Relaxed structures: I4/mcm Nb5Ge3(110) on Fm-3m Au(111)

1 cell of Nb5Ge3(110) on 5 of Au(111), with [001] along [1-21]; the film is strained by +1.1% and −1.7% in the plane and +0.3% along its normal. The learned potential PET-MAD placed the film on the substrate, for up to three pairs of terminations. DFT then relaxed up to 6 Å on each side of the interface, with the rest of the substrate held and the rest of the film rigid, and the same atoms of each slab alone.

The interface (25 Au, 12 Ge and 20 Nb atoms), relaxed in r2SCAN+rVV10:
57
Lattice="0 5.0357 0 -7.2684 -2.5178 0 0 0 38.4" pbc="T T F"
Au -7.267 -0.842 6.757
Au -4.36 -0.842 6.757
Au -5.813 1.676 6.757
Au -2.906 1.676 6.757
Au -1.452 4.194 6.757
Au -5.814 -0.004 9.185
Au -2.907 -0.004 9.185
Au -4.361 2.514 9.185
Au -1.454 2.514 9.185
Au 0 5.032 9.185
Au -5.815 -1.679 11.556
Au -4.361 0.839 11.556
Au -1.454 0.839 11.556
Au -2.907 3.357 11.556
Au 0 3.357 11.556
Au -5.808 1.725 13.825
Au -4.296 -0.806 13.895
Au -0.03 1.684 13.867
Au -1.447 4.153 13.945
Au -2.844 1.656 14.093
Au -5.923 0.127 16.102
Au -4.542 2.531 16.213
Au -0.073 0.144 16.259
Au -2.755 -0.498 16.444
Au -1.937 2.006 17.108
Nb -4.295 0.777 18.42
Nb -7.182 0.893 18.444
Ge -5.725 -1.655 18.47
Nb -3.116 3.386 19.373
Nb -1.022 0.76 19.456
Nb -5.725 -0.428 20.904
Ge -3.321 0.842 20.887
Nb -5.731 2.084 20.895
Ge -0.873 3.322 20.901
Nb -1.026 0.828 22.331
Nb -3.153 3.349 22.326
Ge -5.723 -1.692 23.279
Nb -7.205 0.84 23.448
Nb -4.237 0.817 23.446
Ge -2.088 -0.429 24.486
Ge -2.089 2.089 24.487
Nb -7.19 -1.69 25.534
Nb -4.254 3.344 25.537
Ge -5.72 0.827 25.708
Nb -3.153 0.826 26.625
Nb -1.024 3.345 26.625
Nb -5.723 -0.428 28.101
Ge -0.863 0.827 28.082
Nb -5.724 2.08 28.102
Ge -3.316 3.343 28.082
Nb -3.175 0.826 29.501
Nb -1 3.343 29.499
Ge -5.721 0.828 30.534
Nb -7.207 -1.691 30.598
Nb -4.234 3.344 30.598
Ge -2.084 -0.428 31.649
Ge -2.084 2.09 31.657

The strained slab of I4/mcm Nb5Ge3(110) alone (12 Ge and 20 Nb atoms), relaxed in r2SCAN+rVV10:
32
Lattice="0 5.0357 0 -7.2684 -2.5178 0 0 0 26.88" pbc="T T F"
Ge -5.649 -1.616 6.787
Nb -7.08 0.915 6.88
Nb -4.218 0.887 6.88
Nb -0.914 0.874 7.902
Nb -3.116 3.446 7.902
Nb -5.646 -0.362 9.292
Ge -3.255 0.913 9.308
Nb -5.652 2.163 9.29
Ge -0.774 3.406 9.308
Nb -0.941 0.892 10.723
Nb -3.088 3.428 10.723
Ge -5.648 -1.617 11.682
Nb -7.128 0.914 11.864
Nb -4.17 0.887 11.864
Ge -2.015 -0.357 12.893
Ge -2.016 2.161 12.893
Nb -7.117 -1.618 13.94
Nb -4.181 3.416 13.943
Ge -5.647 0.899 14.114
Nb -3.08 0.898 15.031
Nb -0.951 3.418 15.032
Nb -5.65 -0.356 16.508
Ge -0.79 0.899 16.488
Nb -5.651 2.152 16.509
Ge -3.243 3.416 16.489
Nb -3.102 0.899 17.907
Nb -0.927 3.415 17.905
Ge -5.648 0.901 18.94
Nb -7.134 -1.619 19.004
Nb -4.161 3.416 19.004
Ge -2.012 -0.355 20.056
Ge -2.012 2.163 20.063

The interface (25 Au, 12 Ge and 20 Nb atoms), relaxed in r2SCAN+rVV10:
57
Lattice="0 5.0357 0 -7.2684 -2.5178 0 0 0 38.4" pbc="T T F"
Au -7.267 -0.842 6.541
Au -4.36 -0.842 6.541
Au -5.813 1.676 6.541
Au -2.906 1.676 6.541
Au -1.452 4.194 6.541
Au -5.814 -0.004 8.969
Au -2.907 -0.004 8.969
Au -4.361 2.514 8.969
Au -1.454 2.514 8.969
Au 0 5.032 8.969
Au -5.815 -1.679 11.34
Au -4.361 0.839 11.34
Au -1.454 0.839 11.34
Au -2.907 3.357 11.34
Au 0 3.357 11.34
Au -4.374 -0.732 13.704
Au -2.835 1.643 13.69
Au -5.796 1.702 13.692
Au -1.482 4.154 13.653
Au -7.217 -0.805 13.77
Au -4.241 2.618 15.851
Au -0.151 4.949 15.925
Au -1.405 2.476 16.199
Au -2.997 0.067 16.286
Au -5.821 -0.311 17.204
Ge -5.745 2.158 17.77
Nb -3.543 3.459 18.632
Ge -2.118 0.953 18.695
Nb -0.695 3.485 18.694
Nb -6.859 -1.504 19.755
Nb -4.647 0.852 19.756
Nb -2.124 -0.313 21.181
Ge -6.979 0.977 21.172
Nb -2.107 2.205 21.177
Ge -4.515 3.423 21.151
Nb -6.8 -1.563 22.622
Nb -4.693 0.936 22.621
Ge -2.114 0.947 23.557
Nb -3.581 3.465 23.729
Nb -0.646 3.463 23.727
Ge -5.749 -0.309 24.775
Ge -5.75 2.209 24.775
Nb -3.582 0.947 25.823
Nb -0.646 0.946 25.826
Ge -2.113 3.465 25.997
Nb -4.681 -1.573 26.923
Nb -6.818 0.951 26.924
Ge -6.981 -1.543 28.36
Nb -2.108 -0.317 28.398
Ge -4.52 0.919 28.361
Nb -2.124 2.21 28.404
Nb -6.825 1.01 29.774
Nb -4.669 3.4 29.769
Ge -2.113 3.476 30.827
Nb -0.629 0.941 30.861
Nb -3.592 0.958 30.863
Ge -5.744 -0.31 31.822

The strained slab of I4/mcm Nb5Ge3(110) alone (12 Ge and 20 Nb atoms), relaxed in r2SCAN+rVV10:
32
Lattice="0 5.0357 0 -7.2684 -2.5178 0 0 0 28" pbc="T T F"
Ge -5.734 2.262 6.94
Ge -2.101 1.004 7.877
Nb -3.608 3.54 7.91
Nb -0.593 3.502 7.911
Nb -6.801 -1.445 8.977
Nb -4.669 0.932 8.978
Ge -4.496 -1.548 10.4
Nb -2.108 -0.258 10.383
Ge -6.974 1.035 10.4
Nb -2.094 2.262 10.386
Nb -6.794 -1.515 11.842
Nb -4.676 1.002 11.842
Ge -2.101 1.002 12.779
Nb -0.633 3.518 12.949
Nb -3.568 3.52 12.951
Ge -5.736 -0.254 13.998
Ge -5.737 2.264 13.998
Nb -3.569 1.002 15.045
Nb -0.633 1.001 15.048
Ge -2.1 3.52 15.219
Nb -4.668 -1.518 16.145
Nb -6.805 1.006 16.146
Ge -6.968 -1.488 17.583
Nb -2.095 -0.262 17.62
Ge -4.506 0.974 17.583
Nb -2.111 2.265 17.626
Nb -4.656 -1.58 18.991
Nb -6.813 1.065 18.996
Ge -2.1 3.531 20.049
Nb -3.579 1.013 20.085
Nb -0.616 0.996 20.084
Ge -5.731 -0.255 21.044

The interface (25 Au, 12 Ge and 20 Nb atoms), relaxed in r2SCAN+rVV10:
57
Lattice="0 5.0357 0 -7.2684 -2.5178 0 0 0 38.4" pbc="T T F"
Au -7.267 -0.842 6.812
Au -4.36 -0.842 6.812
Au -5.813 1.676 6.812
Au -2.906 1.676 6.812
Au -1.452 4.194 6.812
Au -5.814 -0.004 9.24
Au -2.907 -0.004 9.24
Au -4.361 2.514 9.24
Au -1.454 2.514 9.24
Au 0 5.032 9.24
Au -5.815 -1.679 11.611
Au -4.361 0.839 11.611
Au -1.454 0.839 11.611
Au -2.907 3.357 11.611
Au 0 3.357 11.611
Au -2.919 1.702 13.908
Au -1.402 4.229 13.912
Au -7.189 -0.876 13.975
Au -4.407 -0.894 13.966
Au -5.795 1.618 14.139
Au -3.05 0.027 16.119
Au -1.303 2.532 16.127
Au -7.226 -2.5 16.52
Au -4.401 2.552 16.538
Au -5.816 0.086 17.118
Ge -2.114 0.076 18.405
Ge -2.323 2.592 18.38
Nb -4.381 1.274 19.342
Nb -0.05 3.799 19.319
Ge -5.847 -1.263 19.395
Nb -1.124 1.33 20.494
Nb -3.302 3.845 20.498
Nb -5.843 0.051 21.859
Ge -3.451 1.315 21.873
Nb -5.839 2.571 21.871
Ge -0.961 3.843 21.864
Nb -1.154 1.309 23.329
Nb -3.255 3.841 23.329
Ge -5.84 -1.202 24.265
Nb -4.373 1.313 24.436
Nb -0.039 3.834 24.437
Ge -2.207 0.06 25.484
Ge -2.208 2.578 25.484
Nb -4.373 -1.204 26.535
Nb -0.04 1.316 26.531
Ge -5.839 1.316 26.706
Nb -3.273 1.315 27.644
Nb -1.142 3.836 27.645
Nb -5.84 0.057 29.109
Ge -0.98 1.317 29.066
Nb -5.842 2.572 29.105
Ge -3.434 3.831 29.068
Nb -3.297 1.317 30.482
Nb -1.113 3.834 30.481
Nb -7.225 -1.201 31.494
Nb -4.449 -1.201 31.496
Ge -5.837 1.32 31.567

The strained slab of I4/mcm Nb5Ge3(110) alone (12 Ge and 20 Nb atoms), relaxed in r2SCAN+rVV10:
32
Lattice="0 5.0357 0 -7.2684 -2.5178 0 0 0 26.88" pbc="T T F"
Ge -2.194 0.082 6.78
Ge -2.195 2.6 6.785
Ge -5.829 -1.177 7.869
Nb -4.338 1.336 7.888
Nb -0.051 3.864 7.888
Nb -1.083 1.333 8.933
Nb -3.306 3.868 8.933
Nb -5.831 0.088 10.374
Ge -3.411 1.337 10.369
Nb -5.827 2.595 10.374
Ge -0.978 3.865 10.369
Nb -1.133 1.34 11.842
Nb -3.256 3.861 11.841
Ge -5.829 -1.177 12.764
Nb -4.361 1.339 12.934
Nb -0.027 3.859 12.936
Ge -2.195 0.085 13.982
Ge -2.196 2.603 13.982
Nb -4.361 -1.178 15.033
Nb -0.029 1.341 15.03
Ge -5.828 1.341 15.204
Nb -3.262 1.341 16.143
Nb -1.131 3.861 16.143
Ge -3.423 -1.179 17.566
Nb -5.829 0.082 17.607
Ge -0.968 1.342 17.564
Nb -5.83 2.597 17.603
Nb -3.285 1.343 18.98
Nb -1.101 3.86 18.979
Nb -7.213 -1.176 19.992
Nb -4.438 -1.176 19.994
Ge -5.825 1.346 20.066
